Relaxed structures: amorphous SiO2/HfO2 with an oxide layer of 75% Ba and 25% Te

Each slab has the added oxide between SiO2 below and HfO2 above. Learned potentials melted, quenched and relaxed it. DFT then relaxed only its middle, for up to 12 steps.

A slab (Ba6Hf24O106Si24Te2), relaxed in r2SCAN:
162
Lattice="10.5 0 0 0 10.5 0 0 0 30" pbc="T T F"
O 0.076 7.246 5.187
O 2.615 6.814 5.363
O 7.717 6.801 5.716
O 3.907 4.44 5.768
O 1.752 9.341 5.829
O 5.443 2.107 5.854
O 6.523 4.466 5.904
Si 1.427 7.761 5.939
O 3.986 0.092 6.013
O 5.176 6.732 6.005
Si 9.23 7.217 6.116
Si 3.738 6.014 6.195
O 6.92 10.473 6.199
Si 5.208 3.607 6.33
O 9.103 8.836 6.302
Si 5.449 0.635 6.533
Si 6.545 5.991 6.472
Si 2.524 10.424 6.761
O 1.488 1.186 6.986
Si 8.323 10.082 6.97
O 9.348 0.839 7.172
O 10.342 3.313 7.2
O 9.539 5.99 7.16
O 1.266 7.563 7.555
Si 0.108 1.765 7.681
O 3.376 6.123 7.78
O 5.057 3.62 7.947
Si 10.142 4.735 7.981
O 6.45 5.825 8.123
O 5.37 0.556 8.152
O 2.964 9.984 8.279
O 7.96 9.428 8.396
O 1.083 5.178 8.591
Si 2.001 6.512 8.551
Si 5.653 4.68 9.01
Si 4.172 0.146 9.158
O 0.095 1.856 9.319
O 9.229 4.777 9.286
O 6.899 3.864 9.678
O 3.821 1.547 9.965
O 2.41 7.092 9.972
Si 8.01 9.484 9.991
O 4.583 4.301 10.248
O 4.507 9.416 10.16
O 6.854 0.075 10.358
Si 8.197 4.39 10.435
O 7.814 7.978 10.495
Si 10.431 2.536 10.805
O 9.308 10.022 10.8
Si 4.367 2.781 10.917
O 1.084 3.64 10.996
O 8.951 3.147 11.147
O 7.724 5.569 11.448
Si 2.198 7.095 11.597
Si 4.73 8.73 11.61
O 5.678 2.098 11.676
O 5.663 7.389 11.66
Si 6.424 0.664 11.787
Si 7.306 7.129 11.784
O 0.016 1.404 11.988
O 0.75 7.451 12.031
O 3.345 3.09 12.142
O 2.659 5.59 12.123
O 3.318 8.197 12.189
Si 9.392 0.227 12.268
Si 2.014 4.09 12.272
O 5.464 9.977 12.475
O 7.823 0.777 12.627
O 7.768 7.543 13.238
O 1.253 3.833 13.631
O 9.851 10.008 13.596
Ba 10.248 7.446 14.211
Ba 4.749 5.173 14.491
Ba 1.159 1.309 14.614
Ba 7.299 9.716 14.921
O 2.525 6.025 15.333
O 3.207 3.313 15.672
Te 1.728 4.466 16.042
O 1.222 9.892 16.307
O 5.716 0.195 16.528
O 9.226 1.148 16.597
O 0.112 6.418 16.628
O 8.897 8.597 16.71
O 5.612 5.263 16.85
O 6.1 7.811 17.301
Ba 2.526 7.783 17.43
Hf 10.154 10.048 17.383
Ba 4.95 2.668 17.74
O 2.311 4.777 17.82
Si 5.736 6.369 18.012
Te 9.453 6.987 17.961
Hf 5.99 9.644 18.146
Hf 8.822 2.27 18.342
O 7.45 3.705 18.443
O 10.497 3.325 18.488
O 7.087 0.935 18.742
O 0.082 8.363 18.705
O 4.142 9.398 18.727
O 4.317 6.488 18.823
O 10.188 0.673 19.056
O 6.829 6.179 19.28
O 0.133 5.959 19.393
Hf 1.36 4.276 19.579
O 3.512 1.179 19.708
O 6.946 9.223 19.976
O 3.466 4.155 20.063
Hf 7.184 4.169 20.402
O 8.545 2.441 20.461
O 2.316 7.943 20.463
Hf 3.601 9.631 20.606
O 5.8 2.644 20.733
Hf 7.1 0.777 20.766
Hf 3.763 6.294 20.762
Hf 0.126 1.191 20.921
O 1.461 2.717 20.906
Hf 0.366 7.236 20.921
Hf 7.025 7.406 20.969
O 8.992 7.801 20.953
Hf 3.744 2.447 21.076
O 4.926 7.971 21.081
O 1.731 5.57 21.322
O 5.204 0.158 21.444
O 8.508 5.23 21.373
O 5.523 5.375 21.378
O 1.711 10.466 21.366
O 8.895 0.128 21.459
O 0.055 1.387 23.018
O 3.546 1.387 23.018
O 7.052 1.383 23.016
O 0.058 6.635 22.999
O 3.541 6.635 23
O 7.051 6.629 22.997
O 0.053 4.105 23.211
O 3.553 4.106 23.211
O 7.053 4.1 23.202
O 0.056 9.359 23.201
O 3.551 9.36 23.201
O 7.053 9.355 23.195
Hf 1.803 5.223 23.49
Hf 5.304 5.217 23.485
Hf 8.803 5.216 23.485
Hf 1.803 10.478 23.499
Hf 5.303 10.473 23.493
Hf 8.805 10.472 23.494
Hf 0.053 2.635 24.605
Hf 3.553 2.636 24.605
Hf 7.053 2.634 24.602
Hf 0.055 7.882 24.586
Hf 3.551 7.884 24.587
Hf 7.053 7.881 24.581
O 1.802 1.34 24.981
O 5.303 1.337 24.971
O 8.803 1.335 24.974
O 1.803 3.785 25.024
O 5.306 3.782 25.024
O 8.8 3.781 25.023
O 1.802 6.59 24.964
O 5.301 6.588 24.951
O 8.804 6.585 24.953
O 1.803 9.033 25.018
O 5.305 9.028 25.013
O 8.802 9.026 25.011

A slab (Ba6Hf24O106Si24Te2), relaxed in r2SCAN:
162
Lattice="10.5 0 0 0 10.5 0 0 0 30" pbc="T T F"
O 3.533 9.895 5.315
O 1.272 0.677 5.404
O 3.287 2.171 5.371
O 3.229 7.18 5.664
O 9.991 2.781 5.758
Si 2.821 0.724 5.918
O 2.45 4.68 5.881
O 9.232 0.253 6.107
O 5.011 3.895 6.059
Si 0.002 1.269 6.165
O 7.404 2.807 6.214
Si 3.462 3.5 6.278
Si 3.416 8.642 6.345
Si 2.376 6.126 6.576
Si 8.826 3.444 6.686
O 0.836 6.633 6.738
O 8.62 5.064 6.785
Si 6.089 3.212 7.062
O 1.993 8.897 7.141
O 7.237 9.408 7.232
O 4.726 8.61 7.279
Si 8.752 9.887 7.407
O 3.221 0.674 7.524
O 6.768 6.92 7.478
O 9.786 8.64 7.579
O 0.48 1.343 7.724
Si 0.744 7.982 7.668
O 5.498 1.942 7.884
O 3.233 3.182 7.877
Si 7.53 5.58 7.9
Si 6.188 8.374 7.896
O 6.457 4.384 8.113
O 3.021 6.167 8.091
O 9.069 2.975 8.228
Si 3.953 1.817 8.426
O 8.807 0.345 8.726
Si 9.789 1.639 8.785
O 8.257 5.902 9.286
O 1.041 7.966 9.251
O 6.113 8.682 9.495
Si 3.193 5.82 9.674
O 3.959 1.531 9.976
O 4.138 7.051 10.099
O 3.993 4.516 10.151
O 10.117 1.725 10.346
O 1.763 5.851 10.429
Si 4.907 8.338 10.551
O 3.838 9.54 10.584
Si 0.988 7.277 10.727
Si 8.709 5.957 10.816
O 9.892 7.03 10.972
Si 3.371 0.486 11.079
Ba 6.954 1.24 11.064
O 1.805 0.734 11.239
O 6.169 3.456 11.192
O 9.281 4.532 11.262
Si 4.829 4.194 11.543
Si 0.537 1.598 11.724
O 7.545 6.433 11.816
O 1.579 7.997 12.003
O 5.569 8.137 12.02
O 0.795 3.135 12.175
O 4.16 0.746 12.446
O 5.07 5.606 12.376
O 3.78 3.353 12.473
Si 9.992 4.017 12.625
Si 6.22 6.706 12.687
O 10.252 0.834 12.914
O 7.74 0.589 13.304
O 8.925 3.01 13.31
Si 3.839 2.059 13.453
O 10.43 5.228 13.62
Si 8.99 1.432 13.815
Te 10.281 7.18 13.908
Ba 3.408 8.302 13.88
O 6.441 6.965 14.217
O 2.525 1.815 14.301
O 5.147 2.069 14.382
O 1.317 7.184 14.95
O 9.069 1.483 15.41
O 9.161 7.405 15.396
O 3.825 10.019 15.505
Ba 6.496 10.451 15.489
Te 5.42 3.879 15.638
Hf 3.09 1.12 16.249
O 8.718 4.777 16.176
Hf 7.484 6.492 16.418
O 6.609 2.677 16.464
O 3.864 3.217 16.456
O 1.212 0.878 16.763
Hf 8.662 2.981 16.825
Ba 1.438 4.636 16.811
O 5.843 5.36 16.864
O 6.659 8.302 16.874
Ba 0.469 8.774 17.172
O 10.272 2.892 18.05
O 6.638 0.385 18.079
O 3.331 0.567 18.211
O 1.768 6.674 18.188
O 8.153 6.845 18.304
O 2.347 3.114 18.645
Hf 1.23 1.481 18.738
O 7.88 3.217 18.66
Hf 7.013 9.034 18.691
O 8.986 9.735 18.727
Hf 6.351 1.944 19.295
O 5.209 3.661 19.405
O 1.221 9.973 19.354
O 5.133 8.915 19.46
O 10.34 5.1 20.006
Hf 3.561 10.069 20.003
Hf 9.214 3.232 20.145
Ba 5.144 6.273 20.06
Hf 1.506 6.543 20.071
O 10.262 1.462 20.232
Hf 3.561 3.02 20.215
Hf 8.807 6.515 20.181
O 4.834 1.226 20.341
O 10.407 7.83 20.277
Hf 9.983 9.901 20.369
O 7.652 8.209 20.634
O 2.385 1.343 20.677
O 7.704 1.621 20.693
O 2.692 4.924 20.675
O 7.79 4.853 20.735
O 2.646 8.177 20.666
O 3.788 3.078 22.323
O 9.04 3.073 22.34
O 3.789 6.58 22.32
O 9.04 6.575 22.34
O 3.787 10.081 22.323
O 9.038 10.071 22.337
O 1.262 3.078 22.521
O 6.514 3.081 22.528
O 1.259 6.578 22.517
O 6.516 6.583 22.529
O 1.26 10.075 22.518
O 6.512 10.084 22.53
Hf 2.379 1.328 22.804
Hf 7.63 1.331 22.824
Hf 2.378 4.83 22.804
Hf 7.631 4.831 22.824
Hf 2.378 8.328 22.802
Hf 7.63 8.334 22.823
Hf 5.04 3.082 23.911
Hf 10.299 3.075 23.919
Hf 5.04 6.583 23.908
Hf 10.298 6.576 23.919
Hf 5.039 10.083 23.912
Hf 10.298 10.074 23.917
O 0.95 1.324 24.336
O 3.749 1.335 24.28
O 6.19 1.334 24.346
O 9.008 1.325 24.293
O 0.946 4.829 24.336
O 3.747 4.835 24.278
O 6.188 4.833 24.341
O 9.003 4.823 24.297
O 0.947 8.323 24.336
O 3.748 8.332 24.276
O 6.188 8.334 24.342
O 9.003 8.331 24.296

A slab (Ba6Hf24O106Si24Te2), relaxed in r2SCAN:
162
Lattice="10.5 0 0 0 10.5 0 0 0 30" pbc="T T F"
O 6.418 1.572 5.415
O 6.151 4.342 5.441
O 4.098 6.416 5.417
O 1.29 6.825 5.461
O 8.534 3.008 5.588
O 9.166 7.465 5.561
O 7.341 9.453 5.722
O 0.769 2.7 5.987
Si 6.956 3.012 5.985
Si 5.498 5.743 6.049
O 6.619 6.899 5.993
O 4.811 10.078 5.981
O 10.021 4.987 6.05
Si 6.309 0.128 6.175
Si 10.364 6.546 6.191
Si 2.75 7.057 6.156
Si 7.791 7.989 6.275
O 2.642 0.963 6.445
Si 9.867 3.431 6.396
O 2.774 8.665 6.386
Si 3.431 10.082 6.809
Si 2.055 2.389 6.944
O 3.116 3.634 6.964
O 2.64 6.227 7.549
O 6.863 2.955 7.618
O 5.06 5.32 7.555
O 6.517 0.387 7.76
O 10.346 6.828 7.802
Si 3.524 4.917 7.908
O 8.091 8.083 7.883
O 9.66 3.035 7.971
O 3.594 10.123 8.416
O 1.585 2.335 8.502
Si 6.589 1.735 8.645
Si 9.029 7.041 8.722
O 8.13 5.674 8.896
O 5.01 2.115 9.201
Si 0.248 2.869 9.226
O 3.47 4.649 9.44
Si 2.928 9.88 9.892
O 7.315 1.235 10.015
O 0.899 4.124 10.143
O 9.478 7.661 10.126
O 1.351 10.235 10.116
O 10.164 1.762 10.233
O 7.255 3.627 10.329
O 3.15 8.312 10.283
Si 7.749 5.164 10.422
Si 2.448 4.427 10.628
Si 4.293 1.993 10.653
O 6.371 6.001 10.756
O 3.77 0.44 10.851
Si 0.186 0.442 11.046
O 3.115 3.028 11.219
Si 7.127 2.318 11.253
O 9.431 9.93 11.311
O 2.691 5.807 11.512
Si 9.121 8.336 11.539
O 8.807 5.31 11.576
Si 3.255 7.384 11.635
O 5.507 2.204 11.731
O 7.522 8.101 11.926
O 4.841 7.595 12.047
Si 6.353 6.884 12.086
O 0.784 0.953 12.444
O 7.911 2.032 12.578
O 10.106 7.864 12.73
O 2.287 8.147 12.677
Ba 5.978 10.192 12.861
O 6.486 6.085 13.466
Si 0.951 8.161 13.609
Ba 9.316 3.853 13.671
Si 0.976 0.759 14.085
Ba 4.243 3.587 14.345
O 0.858 9.612 14.324
O 2.461 1.303 14.438
O 3.974 6.549 14.487
O 1.038 7.013 14.737
O 5.171 1.118 14.775
O 10.33 1.511 14.902
O 6.471 8.776 14.851
Hf 6.029 6.997 15.26
O 2.315 4.799 15.8
Te 2.791 6.577 15.946
Te 3.873 0.592 16.025
O 8.554 3.419 16.096
Ba 7.759 0.945 16.342
O 7.574 6.277 16.278
O 5.712 3.944 16.48
O 3.642 2.343 16.705
O 4.723 6.857 16.863
Ba 9.883 7.423 17.025
O 5.364 0.021 17.193
Ba 0.608 3.091 17.152
Hf 7.524 4.548 17.316
Hf 4.866 3.352 18.217
O 9.286 5.176 18.277
O 9.205 1.429 18.532
O 3.535 4.973 18.538
O 8.825 9.153 18.457
O 1.463 1.259 18.638
O 6.807 2.682 18.631
O 0.971 8.753 18.557
O 6.117 5.142 18.831
O 3.65 8.515 18.763
Hf 4.876 6.692 18.892
O 4.282 1.5 19.061
Hf 5.033 10.037 19.127
Hf 10.495 10.401 19.14
O 6.192 8.145 19.346
O 0.93 3.955 19.758
O 6.713 0.073 20.037
Hf 7.954 1.752 20.039
Hf 2.631 1.411 20.248
Hf 9.842 5.177 20.151
O 1.098 6.547 20.196
Hf 2.171 8.411 20.168
Hf 7.917 8.731 20.179
Hf 2.502 5.008 20.284
O 3.535 3.289 20.723
O 8.942 3.413 20.728
O 3.725 6.758 20.652
O 8.916 6.972 20.655
O 1.276 10.234 20.667
O 3.755 10.224 20.733
O 9.109 10.412 20.734
O 2.481 1.596 22.374
O 7.73 1.596 22.377
O 2.481 5.098 22.374
O 7.73 5.097 22.376
O 2.481 8.596 22.374
O 7.731 8.594 22.376
O 5.01 1.595 22.572
O 10.258 1.593 22.576
O 5.01 5.094 22.571
O 10.258 5.093 22.575
O 5.009 8.596 22.57
O 10.259 8.594 22.573
Hf 3.897 3.346 22.857
Hf 9.146 3.342 22.862
Hf 3.897 6.845 22.856
Hf 9.146 6.843 22.861
Hf 3.898 10.346 22.858
Hf 9.148 10.341 22.861
Hf 1.234 1.593 23.961
Hf 6.483 1.594 23.962
Hf 1.234 5.092 23.961
Hf 6.483 5.094 23.962
Hf 1.235 8.592 23.96
Hf 6.482 8.594 23.96
O 2.529 3.345 24.329
O 7.779 3.346 24.335
O 2.53 6.845 24.332
O 7.779 6.845 24.336
O 2.531 10.345 24.331
O 7.78 10.344 24.334
O 0.088 3.343 24.389
O 5.338 3.346 24.385
O 0.09 6.843 24.386
O 5.338 6.846 24.383
O 0.089 10.342 24.387
O 5.338 10.346 24.383

A slab (Ba6Hf24O106Si24Te2), relaxed in r2SCAN:
162
Lattice="10.5 0 0 0 10.5 0 0 0 30" pbc="T T F"
O 2.559 4.74 5.322
O 4.433 6.752 5.335
O 5.259 4.156 5.391
O 10.474 4.151 5.658
Si 4.066 5.213 5.769
O 2.59 8.597 5.768
O 5.133 9.379 5.831
O 5.955 1.586 5.876
O 10.284 9.016 6.046
O 7.864 3.404 6.069
Si 4.122 8.143 6.174
Si 6.244 3.152 6.255
Si 1.242 4.993 6.273
O 0.971 6.608 6.304
O 7.634 10.082 6.332
Si 6.064 0.06 6.489
Si 1.165 8.214 6.476
Si 9.262 3.897 6.733
Si 8.955 9.348 6.972
O 3.843 5.244 7.368
O 9.126 5.378 7.375
O 8.441 7.936 7.545
O 5.896 3.523 7.801
O 1.379 4.453 7.825
O 4.256 7.725 7.772
O 9.848 2.943 7.948
O 5.434 0.229 7.989
O 1.408 8.662 8.009
O 6.817 6.023 8.149
Si 8.358 6.497 8.225
O 9.446 10.3 8.186
Si 3.867 6.323 8.562
Si 0.545 3.571 8.922
Si 6.134 4.733 8.863
O 7.67 1.53 9.127
Si 6.289 0.612 9.309
O 2.547 6.734 9.43
Si 8.622 0.226 9.505
Si 2.022 8.354 9.496
O 4.882 5.599 9.569
O 1.658 2.715 9.77
O 8.73 6.655 9.777
O 7.22 9.841 9.825
O 10.179 4.389 9.988
O 6.457 3.882 10.215
O 3.166 9.195 10.171
O 5.289 1.366 10.332
O 0.678 8.43 10.435
O 9.679 0.203 10.726
Si 5.516 2.835 11.053
O 3.943 3.365 11.23
Si 2.291 2.859 11.308
Si 8.765 6.898 11.375
Si 10.296 9.347 11.429
Si 10.242 4.455 11.596
O 9.008 8.434 11.768
O 1.301 4.056 11.95
O 9.99 6.005 11.999
O 7.367 6.483 12.041
O 2.24 1.613 12.248
O 9.025 3.573 12.186
Ba 3.636 6.102 12.205
O 6.463 2.466 12.314
Ba 3.788 10.233 12.338
O 0.596 9.713 12.78
Si 7.718 3.192 13.142
O 2.746 8.115 13.545
Si 6.941 6.157 13.599
O 6.942 4.53 13.659
O 5.532 6.816 13.89
O 2.997 4.57 14.085
O 8.292 2.387 14.364
Te 1.089 8.615 14.354
O 8.143 6.48 14.659
O 9.161 8.878 15.005
Ba 1.303 2.206 15.141
O 1.783 10.101 15.151
O 5.374 0.483 15.387
Te 3.514 4.997 15.82
Si 8.585 7.607 15.784
Ba 4.542 8.574 15.809
Ba 8.108 0.399 15.92
O 4.861 3.626 15.949
Ba 8.185 4.21 16.47
O 2.048 4.271 16.636
Hf 4.987 1.784 16.715
O 9.798 6.973 16.667
O 7.251 7.813 16.727
O 9.967 1.968 17.025
O 3.048 1.691 17.138
O 2.692 7.787 17.289
O 6.843 2.18 17.426
O 5.278 8.927 18.332
O 9.521 4.978 18.526
O 6.849 5.252 18.561
Hf 10.266 6.76 18.581
Si 3.07 7.254 18.729
Hf 6.544 7.308 18.677
O 8.47 0.169 18.843
O 1.373 0.339 18.802
O 4.508 6.416 18.831
O 4.957 1.076 18.883
Hf 10.164 1.533 18.887
O 1.755 6.231 19.03
Hf 2.903 1.77 19.093
O 8.485 7.521 19.204
Hf 6.97 1.78 19.385
O 1.126 2.824 19.618
O 3.545 3.599 19.605
O 8.751 2.756 19.717
O 3.11 8.441 19.909
O 0.04 8.388 19.95
Hf 8.261 4.698 20.143
Hf 5.003 9.76 20.116
Hf 5.024 4.865 20.241
O 6.413 3.382 20.359
Hf 1.608 4.65 20.355
O 6.618 8.523 20.388
Hf 8.568 9.315 20.352
Hf 1.461 9.658 20.402
O 10.191 0.314 20.834
O 6.685 0.424 20.828
O 3.205 0.462 20.753
O 10.243 5.551 20.791
O 6.704 5.93 20.881
O 3.247 5.681 20.954
O 1.465 4.515 22.463
O 4.966 4.515 22.464
O 8.468 4.515 22.462
O 1.467 9.764 22.465
O 4.965 9.765 22.465
O 8.468 9.764 22.465
O 1.466 1.79 22.657
O 4.966 1.79 22.659
O 8.464 1.79 22.657
O 1.466 7.042 22.655
O 4.966 7.041 22.658
O 8.466 7.041 22.657
Hf 3.216 0.675 22.948
Hf 6.715 0.676 22.948
Hf 10.214 0.675 22.947
Hf 3.215 5.926 22.946
Hf 6.715 5.926 22.946
Hf 10.215 5.925 22.945
Hf 1.466 3.261 24.046
Hf 4.966 3.262 24.047
Hf 8.466 3.262 24.046
Hf 1.466 8.511 24.047
Hf 4.967 8.512 24.048
Hf 8.467 8.511 24.048
O 3.215 4.556 24.42
O 6.718 4.555 24.419
O 10.215 4.556 24.42
O 3.216 9.805 24.423
O 6.716 9.804 24.422
O 10.217 9.806 24.422
O 3.216 2.114 24.473
O 6.715 2.113 24.475
O 10.215 2.114 24.47
O 3.215 7.364 24.472
O 6.716 7.363 24.474
O 10.216 7.363 24.471

A slab (Ba6Hf24O106Si24Te2), relaxed in r2SCAN:
162
Lattice="10.5 0 0 0 10.5 0 0 0 30" pbc="T T F"
O 8.712 0.802 5.367
O 3.571 0.845 5.534
O 0.924 1.578 5.482
O 3.072 6.178 5.523
O 9.361 3.34 5.609
O 2.744 3.464 5.623
O 8.337 8.736 5.809
O 6.132 10.405 5.765
Si 9.87 1.815 5.947
O 0.664 5.128 5.93
O 8.807 6.131 6.018
O 4.128 8.732 5.993
Si 2.43 1.911 6.051
Si 7.721 10.218 6.111
Si 2.249 4.91 6.171
Si 4.583 10.281 6.292
Si 9.651 4.77 6.353
Si 3.612 7.319 6.579
Si 8.448 7.494 6.849
O 4.711 6.505 7.457
O 7.008 7.413 7.543
O 9.931 1.533 7.55
O 2.352 7.602 7.589
O 2.51 1.845 7.678
O 7.852 10.403 7.723
O 2.392 4.998 7.796
O 4.439 0.126 7.895
O 9.295 4.494 7.925
O 9.434 7.773 8.127
O 7.606 2.42 8.219
O 6.715 4.896 8.307
Si 6.062 6.389 8.318
Si 8.604 1.15 8.404
Si 2.115 6.365 8.628
Si 3.667 1.329 8.697
Si 7.96 3.932 8.678
O 4.771 2.489 9.073
O 0.691 6.476 9.366
Si 10.243 7.789 9.504
O 0.706 9.113 9.527
O 3.209 6.517 9.811
O 5.982 6.923 9.818
O 2.833 0.434 9.87
O 9.103 0.938 9.926
O 8.449 3.843 10.206
O 0.802 3.981 10.517
Si 1.769 9.867 10.514
Si 4.845 3.099 10.688
O 9.324 7.658 10.837
O 5.612 4.56 10.894
O 3.295 3.524 11.081
Si 9.778 3.997 11.072
Si 5.862 6.133 11.22
Si 3.093 7.042 11.344
O 2.508 8.598 11.338
Si 9.696 0.848 11.427
O 0.741 0.254 11.471
O 5.47 1.975 11.577
Si 1.988 4.245 11.627
O 9.631 5.323 11.919
O 9.815 2.526 11.984
O 2.171 5.846 12.027
O 7.228 6.418 12.044
O 4.593 6.866 11.97
Si 8.848 6.743 12.154
O 8.757 0.168 12.471
O 1.444 3.575 13.022
Ba 6.343 0.522 13.369
Si 0.011 2.906 13.605
O 9.25 7.317 13.572
O 9.556 3.992 14.227
Ba 10.438 9.587 14.322
O 0.242 1.602 14.438
O 2.719 7.698 14.488
O 5.809 2.705 14.668
Te 5.514 4.554 14.849
Ba 1.375 5.592 14.932
O 2.579 10.291 15.319
O 3.719 4.481 15.379
O 8.127 10.198 15.516
Te 2.849 8.63 16.083
Ba 3.54 1.968 16.24
Ba 8.52 6.531 16.229
Ba 8.7 2.528 16.259
O 6.412 4.718 16.51
O 1.012 8.177 16.576
O 5.93 0.67 16.666
Si 7.06 9.971 16.691
O 0.026 4.604 16.825
O 6.512 8.428 16.789
O 7.605 10.257 18.232
O 1.983 2.722 18.38
O 2.16 9.967 18.44
O 4.727 2.791 18.473
O 7.252 2.839 18.468
O 1.907 6.262 18.472
O 4.703 6.297 18.518
O 7.233 6.272 18.486
O 9.859 6.616 18.485
O 9.957 2.591 18.588
Hf 0.719 4.529 18.648
O 10.141 9.868 18.592
O 4.95 9.781 18.709
Hf 6.043 1.129 18.849
Hf 6.051 4.565 18.775
Hf 5.933 7.924 18.771
Hf 0.805 8.091 18.776
Hf 0.854 1.04 19.022
Hf 3.374 2.842 20.047
Hf 3.31 6.269 20.026
Hf 8.624 6.38 20.043
Hf 8.704 9.869 20.039
Hf 8.597 2.834 20.075
O 7.481 8.203 20.066
Hf 3.449 9.811 20.068
O 2.247 4.508 20.238
O 2.253 8.088 20.204
O 7.486 1.073 20.326
O 7.471 4.581 20.266
O 2.26 1.089 20.421
O 4.781 4.54 20.447
O 9.989 4.621 20.358
O 4.77 1.117 20.491
O 4.742 8.003 20.513
O 10.016 8.117 20.522
O 10.032 1.044 20.578
O 3.615 2.82 22.171
O 8.87 2.838 22.17
O 3.621 6.309 22.177
O 8.873 6.338 22.169
O 3.615 9.833 22.18
O 8.867 9.827 22.178
O 0.892 2.831 22.372
O 6.144 2.829 22.358
O 0.9 6.332 22.369
O 6.146 6.326 22.36
O 0.893 9.829 22.385
O 6.139 9.83 22.374
Hf 5.024 1.081 22.66
Hf 10.281 1.081 22.663
Hf 5.024 4.576 22.655
Hf 10.28 4.584 22.656
Hf 5.032 8.075 22.658
Hf 10.28 8.079 22.668
Hf 2.364 2.827 23.759
Hf 7.609 2.833 23.751
Hf 2.364 6.323 23.762
Hf 7.614 6.329 23.751
Hf 2.365 9.827 23.768
Hf 7.612 9.831 23.759
O 3.654 1.08 24.137
O 8.9 1.088 24.125
O 3.654 4.567 24.131
O 8.901 4.588 24.122
O 3.656 8.071 24.125
O 8.904 8.08 24.134
O 1.213 1.082 24.193
O 6.462 1.086 24.184
O 1.211 4.582 24.189
O 6.459 4.58 24.18
O 1.216 8.074 24.198
O 6.465 8.077 24.182

A slab (Ba6Hf24O106Si24Te2), relaxed in r2SCAN:
162
Lattice="10.5 0 0 0 10.5 0 0 0 30" pbc="T T F"
O 4.519 5.859 5.282
O 6.736 7.377 5.421
O 4.384 8.617 5.384
O 4.951 3.143 5.617
O 5.227 0.574 5.819
O 8.844 5.83 5.76
Si 5.155 7.275 5.805
O 8.979 3.137 5.959
O 2.621 10.382 6.071
O 0.638 4.596 6.216
Si 4.517 4.554 6.274
Si 4.161 9.939 6.291
Si 8.043 7.101 6.356
O 9.036 8.365 6.418
O 8.569 0.456 6.465
O 1.422 2.11 6.526
Si 9.541 4.578 6.475
Si 5.426 1.963 6.634
Si 8.461 1.982 6.981
O 3.075 4.313 6.967
Si 1.598 0.597 7.107
Si 1.624 3.633 7.081
O 6.899 2.22 7.2
Si 9.264 9.726 7.255
O 0.322 10.137 7.299
O 5.689 4.797 7.38
O 5.017 7.252 7.432
O 7.51 6.721 7.854
O 4.37 9.854 7.93
O 4.508 1.939 7.988
O 9.303 4.631 8.109
Si 6.006 6.187 8.153
O 9.339 2.092 8.362
O 2.257 0.732 8.585
O 1.1 3.578 8.634
O 8.564 9.489 8.722
Si 3.866 0.668 8.771
Si 10.008 3.449 8.994
O 5.867 6.167 9.749
Si 8.765 8.825 10.222
O 4.377 0.651 10.286
O 8.226 7.313 10.285
O 10.398 8.662 10.328
O 9.761 3.373 10.561
Ba 7.275 1.504 10.762
O 7.742 4.787 10.827
Si 7.119 6.268 10.797
O 2.351 7.516 10.775
Te 1.478 9.353 11.043
O 8.086 9.72 11.337
O 0.447 0.592 11.753
Si 8.846 4.05 11.785
Si 4.241 0.867 11.955
O 2.814 1.572 12.176
O 6.618 6.646 12.261
Si 2.284 7.108 12.348
O 5.445 1.737 12.449
O 4.189 9.822 12.487
O 9.735 5.113 12.604
Si 1.298 1.565 12.748
O 8.136 2.953 12.659
O 1.751 5.65 12.717
O 1.317 8.458 12.759
O 0.917 3.127 12.966
O 3.691 7.314 13.127
Si 0.605 4.696 13.41
Si 4.383 8.697 13.64
Te 9.1 9.597 13.659
Si 6.942 7.109 13.783
O 8.437 7.785 13.981
O 5.906 8.34 14.025
O 1.305 0.843 14.191
O 7.844 0.207 14.358
Ba 6.226 3.089 14.754
O 6.792 5.911 14.823
O 0.531 4.873 14.975
O 3.695 9.105 15.012
O 10.19 9.496 15.327
Si 0.71 0.263 15.619
O 4.242 1.188 15.766
Ba 2.16 3.006 16.113
Si 3.653 10.27 16.192
O 10.468 1.463 16.335
Ba 9.097 6.136 16.476
O 2.02 10.329 16.451
Ba 5.199 6.833 16.774
Ba 8.142 0.874 16.956
O 7.607 3.616 17.035
O 4.065 4.264 17.074
O 7.494 8.303 17.212
O 4.336 9.5 17.451
O 5.895 5.175 18.825
O 9.394 4.892 18.89
O 9.374 10.067 18.945
O 2.243 2.455 18.959
O 5.736 2.538 19.005
Hf 7.5 3.785 18.987
Hf 4.039 3.873 18.974
O 2.066 4.93 18.955
O 9.457 7.534 19.025
O 2.223 7.669 19.043
O 9.27 2.36 19.075
Hf 7.708 8.69 19.081
O 5.682 7.9 19.2
O 2.156 10.167 19.168
Hf 3.834 8.946 19.359
Hf 0.501 3.712 19.489
Hf 0.533 8.993 19.54
O 7.185 0.04 19.941
O 4.205 0.002 20.533
Hf 9.167 1.02 20.519
Hf 2.292 1.149 20.543
Hf 2.259 6.268 20.541
Hf 5.803 6.343 20.54
Hf 5.744 1.342 20.619
O 4.046 5.226 20.551
Hf 9.269 6.217 20.584
O 7.54 5.153 20.684
O 0.494 5.111 20.933
O 0.428 10.44 20.919
O 0.535 2.413 21.031
O 3.962 2.476 21.023
O 3.924 7.69 21.047
O 7.603 7.678 20.959
O 7.53 2.377 21.052
O 0.536 7.664 21.06
O 2.267 1.266 22.707
O 5.759 1.264 22.709
O 9.253 1.264 22.709
O 2.263 6.522 22.683
O 5.756 6.517 22.687
O 9.255 6.519 22.683
O 2.263 3.793 22.892
O 5.758 3.79 22.903
O 9.259 3.79 22.898
O 2.265 9.049 22.881
O 5.768 9.047 22.884
O 9.263 9.047 22.882
Hf 0.511 2.678 23.19
Hf 4.01 2.675 23.195
Hf 7.508 2.676 23.196
Hf 0.514 7.932 23.161
Hf 4.015 7.93 23.163
Hf 7.513 7.929 23.165
Hf 2.266 0.008 24.285
Hf 5.766 0.008 24.288
Hf 9.264 0.008 24.287
Hf 2.262 5.271 24.271
Hf 5.759 5.271 24.279
Hf 9.26 5.27 24.274
O 0.51 6.562 24.633
O 4.008 6.562 24.64
O 7.508 6.563 24.641
O 0.513 1.304 24.66
O 4.012 1.302 24.669
O 7.508 1.304 24.67
O 0.513 4.123 24.708
O 4.007 4.12 24.715
O 7.511 4.123 24.713
O 0.515 9.36 24.699
O 4.016 9.358 24.699
O 7.517 9.359 24.704
